Relaxed structures from a DFT study of an adatom of In on free-standing monolayer 1T-PtSe2

They can include metastable forms and reference structures, such as a clean host or a free molecule. Learned potentials proposed many of the starting structures, and made any amorphous part.

A slab (InPt25Se50, charge -1, net moment 2 μB), relaxed in rev-vdW-DF2:
76
Lattice="18.5935 0 0 -9.2967 16.1024 0 0 0 19" pbc="T T F"
Se 1.829 1.055 7.147
Se 5.588 1.09 7.104
Se 9.297 1.076 7.11
Se 13.003 1.09 7.103
Se 16.764 1.056 7.147
Se 0 4.28 7.145
Se 3.739 4.295 7.104
Se 7.435 4.293 7.092
Se 11.157 4.293 7.09
Se 14.862 4.291 7.111
Se -1.859 7.507 7.111
Se 1.858 7.506 7.111
Se 5.58 7.513 7.11
Se 9.296 7.515 7.089
Se 13.014 7.513 7.11
Se -3.725 10.739 7.11
Se 0 10.735 7.105
Se 3.725 10.739 7.112
Se 7.446 10.719 7.105
Se 11.148 10.724 7.109
Se -5.59 13.963 7.144
Se -1.867 13.959 7.111
Se 1.866 13.959 7.112
Se 5.588 13.961 7.146
Se 9.296 13.99 7.146
Pt 7.429 0.001 8.436
Pt 11.163 0.001 8.437
Pt 5.592 3.229 8.437
Pt 9.297 3.224 8.429
Pt 12.999 3.229 8.437
Pt -0.001 6.441 8.447
Pt 3.716 6.433 8.435
Pt 7.441 6.44 8.429
Pt 11.152 6.439 8.428
Pt 14.876 6.434 8.436
Pt 9.296 9.644 8.436
Pt -1.86 9.661 8.431
Pt 1.859 9.661 8.431
Pt 5.583 9.668 8.436
Pt 13.011 9.666 8.435
Pt -3.719 12.881 8.446
Pt -0.001 12.882 8.431
Pt 3.717 12.881 8.448
Pt 0 0 8.499
Pt 3.728 0.007 8.462
Pt 14.864 0.007 8.461
Pt 1.869 3.224 8.462
Pt 16.725 3.222 8.464
Pt 7.438 12.868 8.462
Pt 11.153 12.873 8.462
Se -0.005 2.147 9.849
Se 7.436 2.145 9.763
Se 11.156 2.145 9.764
Se 3.739 2.159 9.772
Se 14.853 2.156 9.774
Se -1.866 5.376 9.777
Se 1.865 5.377 9.776
Se 5.576 5.368 9.762
Se 9.297 5.368 9.751
Se 13.015 5.368 9.763
Se -3.72 8.587 9.752
Se 0 8.593 9.76
Se 3.718 8.587 9.753
Se 7.436 8.59 9.763
Se 11.156 8.588 9.763
Se -5.574 11.799 9.776
Se -1.856 11.806 9.76
Se 1.853 11.805 9.76
Se 5.571 11.799 9.779
Se 9.295 11.785 9.774
Se -7.437 15.025 9.847
Se -3.708 15.028 9.777
Se -0.001 15.029 9.753
Se 3.707 15.028 9.778
Se 7.437 15.026 9.848
In 9.29 16.1 11.911
